Relaxed structures: R-3m As(0001) on C2/m Ni3Sn4(100)

7 cells of As(0001) on 4 of Ni3Sn4(100), with [10-10] along [011]; the film is strained by +1.0% and −3.2% in the plane and +2.7% along its normal. The learned potential PET-MAD placed the film on the substrate, for up to three pairs of terminations. DFT then relaxed up to 6 Å on each side of the interface, with the rest of the substrate held and the rest of the film rigid, and the same atoms of each slab alone.

The interface (As56Ni24Sn32), relaxed in r2SCAN+rVV10:
112
Lattice="4.0406 5.2005 0 -8.0812 10.401 0 0 0 38.4" pbc="T T F"
Sn -2.023 5.794 6.589
Sn 2.018 5.794 6.589
Sn -6.063 10.994 6.589
Sn -2.023 10.994 6.589
Sn -0.004 3.583 7.524
Sn -4.044 8.783 7.524
Sn -0.004 8.783 7.524
Sn -4.044 13.984 7.524
Ni -0.004 1.033 8.307
Ni -4.044 6.234 8.307
Ni -0.004 6.234 8.307
Ni -4.044 11.434 8.307
Ni -2.021 4.712 9.041
Ni 2.02 4.712 9.041
Ni -6.061 9.912 9.041
Ni -2.021 9.912 9.041
Sn -2.023 7.347 9.488
Sn 2.018 7.347 9.488
Sn -6.064 12.547 9.488
Sn -2.023 12.547 9.488
Sn -0.001 4.986 10.656
Sn -4.042 10.187 10.656
Sn -0.001 10.187 10.656
Sn -4.042 15.387 10.656
Ni -2.021 3.622 11.534
Ni 2.019 3.622 11.534
Ni -6.062 8.822 11.534
Ni -2.021 8.822 11.534
Sn -0.012 2.239 12.398
Sn -4.025 7.42 12.387
Sn -0.012 7.428 12.41
Sn -4.029 12.611 12.363
Sn 1.994 5.146 13.514
Sn -1.984 10.323 13.524
Sn -6.024 10.356 13.503
Sn -2.068 5.109 13.561
Ni -6.031 7.773 14.046
Ni -2.028 7.742 14.126
Ni 2.016 7.777 14.128
Ni -6.065 12.991 14.062
Ni 0.027 1.046 14.774
Ni -0.021 6.248 14.771
Ni -4.045 11.489 14.792
Ni -4.073 6.251 14.865
Sn -4.001 14.111 15.315
Sn -4.007 8.875 15.37
Sn -0.011 3.677 15.504
Sn -0.044 8.818 15.558
Sn 2.161 6.512 16.445
Sn -2.086 11.789 16.448
Sn -2.118 6.469 16.54
Sn -6.066 11.92 16.464
Ni 0.072 5.507 17.162
Ni -4.135 10.468 17.287
Ni -7.845 10.25 17.472
Ni -0.158 10.454 17.481
As -5.705 9.022 18.062
As -4.904 13.651 18.675
As -0.191 1.797 18.965
As -3.072 4.052 19.218
As 0.38 5.406 19.341
As -2.346 7.718 19.331
As -1.429 11.234 19.317
As -3.935 11.411 19.383
As -7.356 10.054 19.893
As -4.57 8.076 20.335
As 1.31 3.346 20.359
As 1.844 7.102 20.469
As -1.727 5.685 20.647
As -0.999 9.285 20.766
As 2.574 5.054 22.845
As -0.882 3.563 22.88
As -3.786 5.803 22.871
As -0.306 7.275 22.87
As -3.201 9.513 22.871
As -6.077 11.729 22.87
As -2.626 13.219 22.873
As -0.131 1.565 24.17
As 0.447 5.279 24.17
As -2.439 7.508 24.17
As 1.024 8.994 24.17
As -5.326 9.737 24.17
As -1.862 11.223 24.17
As -4.748 13.452 24.17
As 1.222 3.307 26.543
As -1.664 5.536 26.543
As 1.799 7.022 26.543
As -4.55 7.765 26.543
As -1.087 9.251 26.543
As -7.436 9.993 26.543
As -3.973 11.479 26.543
As -0.905 3.537 27.84
As 2.558 5.023 27.84
As -3.792 5.766 27.84
As -0.328 7.252 27.84
As -3.214 9.481 27.84
As -6.101 11.71 27.84
As -2.637 13.195 27.84
As -0.187 1.465 30.506
As 0.39 5.18 30.506
As -2.496 7.409 30.506
As 0.967 8.895 30.506
As -5.382 9.638 30.506
As -1.919 11.123 30.506
As -4.805 13.352 30.506
As 1.152 3.187 31.819
As -1.734 5.416 31.819
As 1.73 6.902 31.819
As -4.62 7.644 31.819
As -1.156 9.13 31.819
As -7.506 9.873 31.819
As -4.043 11.359 31.819

The strained slab of R-3m As(0001) alone (As56), relaxed in r2SCAN+rVV10:
56
Lattice="4.0406 5.2005 0 -8.0812 10.401 0 0 0 26.88" pbc="T T F"
As -0.021 1.661 7.058
As -2.909 3.891 7.058
As 0.555 5.376 7.058
As -2.33 7.605 7.057
As -5.215 9.832 7.057
As -1.753 11.319 7.057
As -4.638 13.547 7.057
As 1.319 3.384 8.373
As -1.568 5.613 8.372
As 1.896 7.099 8.372
As -4.453 7.841 8.373
As -0.991 9.327 8.373
As -7.338 10.069 8.373
As -3.876 11.555 8.374
As -0.866 3.538 10.969
As 2.598 5.024 10.969
As -3.752 5.767 10.968
As -0.288 7.253 10.968
As -3.175 9.482 10.968
As -6.061 11.711 10.969
As -2.598 13.197 10.969
As -0.109 1.538 12.262
As 0.468 5.253 12.262
As -2.418 7.481 12.262
As 1.045 8.967 12.262
As -5.304 9.71 12.262
As -1.841 11.196 12.262
As -4.727 13.425 12.262
As 1.243 3.28 14.634
As -1.643 5.509 14.634
As 1.821 6.995 14.634
As -4.529 7.738 14.634
As -1.066 9.224 14.634
As -7.415 9.967 14.634
As -3.952 11.453 14.634
As -0.884 3.51 15.932
As 2.579 4.996 15.932
As -3.77 5.739 15.932
As -0.307 7.225 15.932
As -3.193 9.454 15.932
As -6.079 11.683 15.932
As -2.616 13.169 15.932
As -0.166 1.439 18.598
As 0.411 5.153 18.598
As -2.475 7.382 18.598
As 0.988 8.868 18.598
As -5.361 9.611 18.598
As -1.898 11.097 18.598
As -4.784 13.325 18.598
As 1.174 3.16 19.911
As -1.712 5.389 19.911
As 1.751 6.875 19.911
As -4.599 7.618 19.911
As -1.135 9.104 19.911
As -7.485 9.847 19.911
As -4.021 11.332 19.911

The interface (As56Ni24Sn32), relaxed in r2SCAN+rVV10:
112
Lattice="4.0406 5.2005 0 -8.0812 10.401 0 0 0 40.32" pbc="T T F"
Sn -0.003 3.753 7.416
Sn -4.043 8.953 7.416
Sn -0.003 8.953 7.416
Sn -4.043 14.154 7.416
Ni 0 1.063 8.201
Ni -4.041 6.263 8.201
Ni 0 6.264 8.201
Ni -4.041 11.464 8.201
Ni -2.022 4.776 8.873
Ni 2.018 4.776 8.873
Ni -6.063 9.976 8.873
Ni -2.022 9.976 8.873
Sn -2.022 7.406 9.168
Sn 2.018 7.406 9.168
Sn -6.063 12.607 9.168
Sn -2.022 12.607 9.168
Sn -0.001 4.99 10.487
Sn -4.041 10.19 10.487
Sn -0.001 10.19 10.487
Sn -4.041 15.391 10.487
Ni -2.02 3.611 11.321
Ni 2.02 3.611 11.321
Ni -6.061 8.811 11.321
Ni -2.02 8.811 11.321
Sn 0 2.22 12.128
Sn -4.041 7.42 12.128
Sn 0 7.421 12.128
Sn -4.041 12.621 12.128
Sn -2.045 5.168 13.302
Sn 2.037 5.173 13.293
Sn -6.029 10.326 13.344
Sn -2.048 10.331 13.343
Ni -2.038 7.732 13.809
Ni 2.009 7.778 13.834
Ni -6.039 12.904 13.771
Ni -2.015 12.895 13.837
Ni 0.019 1.069 14.591
Ni 0.015 6.282 14.596
Ni -4.08 6.252 14.714
Ni -4.047 11.415 14.704
Sn 0.05 3.634 15.046
Sn -4.048 14.009 15.036
Sn -4.046 8.828 15.203
Sn -0.037 8.878 15.16
Sn -2.005 6.439 16.231
Sn 2.013 6.612 16.277
Sn -2.079 11.686 16.4
Sn -6.018 11.804 16.369
Ni 4.003 5.2 16.872
Ni 0.059 5.123 16.976
Ni -4.012 5.175 17.3
Ni -4.056 10.173 17.375
Sn -1.897 8.797 17.747
Sn -6.31 9.007 17.773
Sn -1.892 3.823 17.883
Sn 2.079 3.891 17.929
As -4.206 6.126 19.472
As -3.796 10.127 19.714
As -0.766 7.763 20.105
As 1.483 2.002 20.204
As 2.096 5.65 20.427
As -3.091 13.807 20.36
As -1.375 4.046 20.554
As -1.576 9.932 21.028
As -4.816 8.306 21.134
As -2.372 6.194 21.234
As -4.463 11.945 21.394
As 0.842 3.899 21.695
As -7.877 10.595 21.657
As 1.294 7.617 21.837
As -0.576 2.216 23.928
As -3.443 4.45 23.936
As -2.852 8.182 23.948
As -5.734 10.393 23.94
As -2.271 11.896 23.949
As -5.157 14.106 23.932
As 0.022 5.95 23.959
As -1.303 4.228 25.241
As 2.16 5.714 25.241
As -4.19 6.457 25.241
As -0.726 7.943 25.241
As -3.612 10.171 25.241
As -6.498 12.4 25.241
As -3.035 13.886 25.241
As 0.807 3.971 27.613
As -2.079 6.2 27.613
As 1.384 7.686 27.613
As -4.965 8.429 27.613
As -1.502 9.915 27.613
As -7.851 10.658 27.613
As -4.388 12.144 27.613
As -0.529 2.255 28.911
As -3.415 4.484 28.911
As 0.049 5.97 28.911
As -2.837 8.199 28.911
As -5.724 10.428 28.911
As -2.26 11.914 28.911
As -5.146 14.142 28.911
As -1.247 4.327 31.577
As 2.217 5.813 31.577
As -4.133 6.556 31.577
As -0.67 8.042 31.577
As -3.556 10.271 31.577
As -6.442 12.499 31.577
As -2.978 13.985 31.577
As 0.877 4.092 32.89
As -2.009 6.32 32.89
As 1.454 7.806 32.89
As -4.895 8.549 32.89
As -1.432 10.035 32.89
As -7.781 10.778 32.89
As -4.318 12.264 32.89

The interface (As56Ni24Sn32), relaxed in r2SCAN+rVV10:
112
Lattice="4.0406 5.2005 0 -8.0812 10.401 0 0 0 40.32" pbc="T T F"
Sn -2.022 3.26 7.41
Sn 2.019 3.26 7.41
Sn -6.062 8.461 7.41
Sn -2.022 8.461 7.41
Ni -0.002 2.052 8.326
Ni -4.043 7.253 8.326
Ni -0.002 7.253 8.326
Ni -4.043 12.453 8.326
Sn -2.021 5.788 8.992
Sn 2.02 5.788 8.992
Sn -6.061 10.989 8.992
Sn -2.021 10.989 8.992
Sn -0.001 3.597 10.207
Sn -4.042 8.798 10.207
Sn -0.001 8.798 10.207
Sn -4.042 13.998 10.207
Ni -0.002 0.982 10.751
Ni -4.043 6.183 10.751
Ni -0.002 6.183 10.751
Ni -4.043 11.383 10.751
Ni -2.021 4.711 11.52
Ni 2.02 4.711 11.52
Ni -6.062 9.911 11.52
Ni -2.021 9.911 11.52
Sn -2.023 7.305 12.035
Sn 2.017 7.305 12.035
Sn -6.064 12.505 12.035
Sn -2.023 12.505 12.035
Sn -0.001 4.995 13.208
Sn -4.037 10.191 13.192
Sn 0.002 10.194 13.201
Sn -4.042 15.424 13.206
Ni -6.065 8.83 14.043
Ni -2.028 3.615 14.067
Ni 2.037 3.648 14.096
Ni -2.013 8.816 14.055
Sn 0.026 2.21 14.841
Sn -4.032 7.389 14.83
Sn -4.042 12.611 14.798
Sn -0.01 7.371 14.861
Sn -2.028 5.111 16.149
Sn -6.126 10.3 16.144
Sn -1.944 10.278 16.164
Sn 2.039 5.122 16.295
Ni 2.049 7.638 16.395
Ni -2.014 12.88 16.42
Ni -2.007 7.682 16.483
Ni -6.073 12.898 16.488
Ni -4.036 11.349 17.062
Ni -0.105 6.111 17.528
Ni -4.056 6.168 17.482
Ni 0.124 0.866 17.706
Sn -4.053 8.74 17.693
Sn -0.061 3.47 17.813
Sn 0.15 8.67 17.787
Sn -4.012 13.802 17.823
As -0.96 6.708 19.753
As -0.401 10.806 19.759
As -7.116 11.307 19.95
As -1.696 3.18 20.197
As 1.805 4.572 20.227
As -3.967 9.178 20.354
As -3.384 12.919 20.413
As -1.608 8.898 21.032
As -2.444 5.26 21.272
As 0.951 6.578 21.392
As -4.883 11.214 21.443
As 0.422 2.867 21.504
As -5.199 7.378 21.535
As -4.195 14.91 21.616
As -2.553 10.945 23.849
As -0.816 1.303 23.87
As -0.234 5.018 23.851
As -3.119 7.249 23.857
As 0.344 8.734 23.866
As -5.998 9.467 23.853
As -5.426 13.184 23.866
As -1.569 3.299 25.155
As 1.895 4.785 25.155
As -0.991 7.013 25.155
As -3.877 9.242 25.155
As -0.414 10.728 25.155
As -6.764 11.471 25.155
As -3.3 12.957 25.155
As 0.542 3.042 27.527
As -2.344 5.271 27.527
As 1.119 6.757 27.527
As -5.23 7.5 27.527
As -1.767 8.986 27.527
As -4.653 11.215 27.527
As -4.076 14.929 27.527
As -0.794 1.326 28.825
As -0.217 5.041 28.825
As -3.103 7.27 28.825
As 0.361 8.756 28.825
As -5.989 9.498 28.825
As -2.525 10.984 28.825
As -5.412 13.213 28.825
As -1.512 3.398 31.491
As 1.951 4.884 31.491
As -0.935 7.113 31.491
As -3.821 9.342 31.491
As -0.358 10.828 31.491
As -6.707 11.57 31.491
As -3.244 13.056 31.491
As 0.612 3.163 32.804
As -2.274 5.391 32.804
As 1.189 6.877 32.804
As -5.16 7.62 32.804
As -1.697 9.106 32.804
As -4.583 11.335 32.804
As -4.006 15.049 32.804
